Relaxed structures: RaHfO3

One point defect at a time was put into RaHfO3: Ra-on-Hf antisite; Ra vacancy; O interstitial. The perfect cell has 35 atoms. Its lattice was held, and the atoms relaxed.

RaHfO3 (Pm-3m), relaxed in r2SCAN (VASP):
{"group": "Pm-3m", "cell": {"a": 4.205}, "sites": [["Hf", "1b", 0.5, 0.5, 0.5], ["O", "3c", 0, 0.5, 0.5], ["Ra", "1a", 0, 0, 0]]}

RaHfO3 (Pm-3m), relaxed in PBEsol (VASP):
{"group": "Pm-3m", "cell": {"a": 4.185}, "sites": [["Hf", "1b", 0.5, 0.5, 0.5], ["O", "3c", 0, 0.5, 0.5], ["Ra", "1a", 0, 0, 0]]}

A neutral Ra-on-Hf antisite in RaHfO3 (Pm-3m), 35-atom cell, spin-polarized, relaxed in r2SCAN (VASP):
{"group": "R-3", "cell": {"a": 15.735, "c": 7.284}, "sites": [["Hf", "18f", 0.0512, 0.8063, 0.6549], ["O", "9d", 0, 0.5, 0.5], ["O", "18f", 0.024, 0.8951, 0.8045], ["O", "18f", 0.0247, 0.4018, 0.8407], ["O", "18f", 0.0731, 0.2208, 0.4998], ["Ra", "3a", 0, 0, 0], ["Ra", "3b", 0, 0, 0.5], ["Ra", "18f", 0.0471, 0.8102, 0.1659]]}

A neutral Ra-on-Hf antisite in RaHfO3 (Pm-3m), 35-atom cell, spin-polarized, relaxed in PBEsol (VASP):
{"group": "R-3", "cell": {"a": 15.661, "c": 7.249}, "sites": [["Hf", "18f", 0.0512, 0.8064, 0.6548], ["O", "9d", 0, 0.5, 0.5], ["O", "18f", 0.0233, 0.8955, 0.8035], ["O", "18f", 0.0249, 0.4016, 0.8402], ["O", "18f", 0.0735, 0.2213, 0.4991], ["Ra", "3a", 0, 0, 0], ["Ra", "3b", 0, 0, 0.5], ["Ra", "18f", 0.0468, 0.8102, 0.166]]}

A neutral Ra vacancy in RaHfO3 (Pm-3m), 35-atom cell, spin-polarized, relaxed in r2SCAN (VASP):
{"group": "R-3", "cell": {"a": 15.735, "c": 7.284}, "sites": [["Hf", "3b", 0, 0, 0.5], ["Hf", "18f", 0.0465, 0.8125, 0.1648], ["O", "9e", 0, 0.5, 0], ["O", "18f", 0.0241, 0.4046, 0.3316], ["O", "18f", 0.0242, 0.9026, 0.3411], ["O", "18f", 0.0735, 0.2199, 0.9998], ["Ra", "18f", 0.0465, 0.8098, 0.6688]]}

A neutral Ra vacancy in RaHfO3 (Pm-3m), 35-atom cell, spin-polarized, relaxed in PBEsol (VASP):
{"group": "R-3", "cell": {"a": 15.661, "c": 7.249}, "sites": [["Hf", "3b", 0, 0, 0.5], ["Hf", "18f", 0.0467, 0.8121, 0.1652], ["O", "9e", 0, 0.5, 0], ["O", "18f", 0.0241, 0.4041, 0.331], ["O", "18f", 0.0242, 0.9024, 0.3416], ["O", "18f", 0.0738, 0.2208, 0.9998], ["Ra", "18f", 0.0466, 0.81, 0.6689]]}

A neutral O interstitial in RaHfO3 (Pm-3m), 35-atom cell, spin-polarized, relaxed in r2SCAN (VASP):
36
Lattice="-4.2053 4.2053 4.2053 0 -8.4106 4.2053 8.4106 4.2053 0" pbc="T T T"
Ra 0 0 0
O 4.205 2.103 0
O -0.008 -2.094 2.145
Hf 2.062 -2.102 2.114
O 4.205 -2.103 2.103
O 2.11 -0.006 2.072
O 6.315 -0.002 2.088
Hf -2.103 2.103 2.103
O 0.001 2.061 2.108
Hf 2.134 2.086 2.061
Hf 6.294 2.103 2.101
O 2.103 4.205 2.103
O 6.289 4.207 2.089
O 4.206 2.094 2.275
O 1.924 -6.303 4.197
Ra -0.005 -4.204 4.208
Ra 4.196 -3.858 4.21
O -2.103 -2.103 4.205
O 2.095 -2.053 4.213
O 6.349 -2.066 4.203
Ra -0.003 -0.015 4.203
Ra 4.208 0.015 4.207
O -2.144 2.066 4.207
O 2.11 2.053 4.198
Ra 0.01 3.858 4.201
Ra 4.211 4.204 4.203
O 2.282 6.303 4.214
O -0.001 -2.094 6.135
O -2.083 -4.207 6.322
Hf -2.088 -2.103 6.31
Hf 2.071 -2.086 6.35
O 4.205 -2.061 6.303
O -2.11 0.002 6.323
O 2.096 0.006 6.339
Hf 2.144 2.102 6.297
O 4.213 2.094 6.266

A neutral O interstitial in RaHfO3 (Pm-3m), 35-atom cell, spin-polarized, relaxed in PBEsol (VASP):
36
Lattice="-4.1854 4.1854 4.1854 0 -8.3709 4.1854 8.3709 4.1854 0" pbc="T T T"
Ra 0 0 0
O 4.185 2.093 0
O -0.009 -2.084 2.144
Hf 2.054 -2.092 2.106
O 4.185 -2.093 2.093
O 2.1 -0.006 2.062
O 6.286 -0.003 2.077
O 0.004 2.049 2.102
Hf -2.093 2.093 2.093
Hf 2.126 2.078 2.05
Hf 6.262 2.092 2.09
O 2.093 4.185 2.093
O 6.258 4.187 2.077
O 4.187 2.086 2.288
O 1.89 -6.274 4.176
Ra -0.006 -4.185 4.186
Ra 4.177 -3.84 4.189
O -2.093 -2.093 4.185
O 6.322 -2.056 4.181
O 2.092 -2.041 4.197
Ra -0.003 -0.014 4.183
Ra 4.188 0.014 4.188
O 2.094 2.041 4.174
O -2.136 2.056 4.19
Ra 0.008 3.84 4.182
Ra 4.192 4.185 4.185
O 2.296 6.274 4.195
O -0.001 -2.086 6.083
O 4.194 2.084 6.227
O -2.073 -4.187 6.293
Hf -2.076 -2.092 6.281
Hf 2.059 -2.078 6.321
O 4.181 -2.049 6.269
O -2.1 0.003 6.294
O 2.086 0.006 6.309
Hf 2.131 2.092 6.265
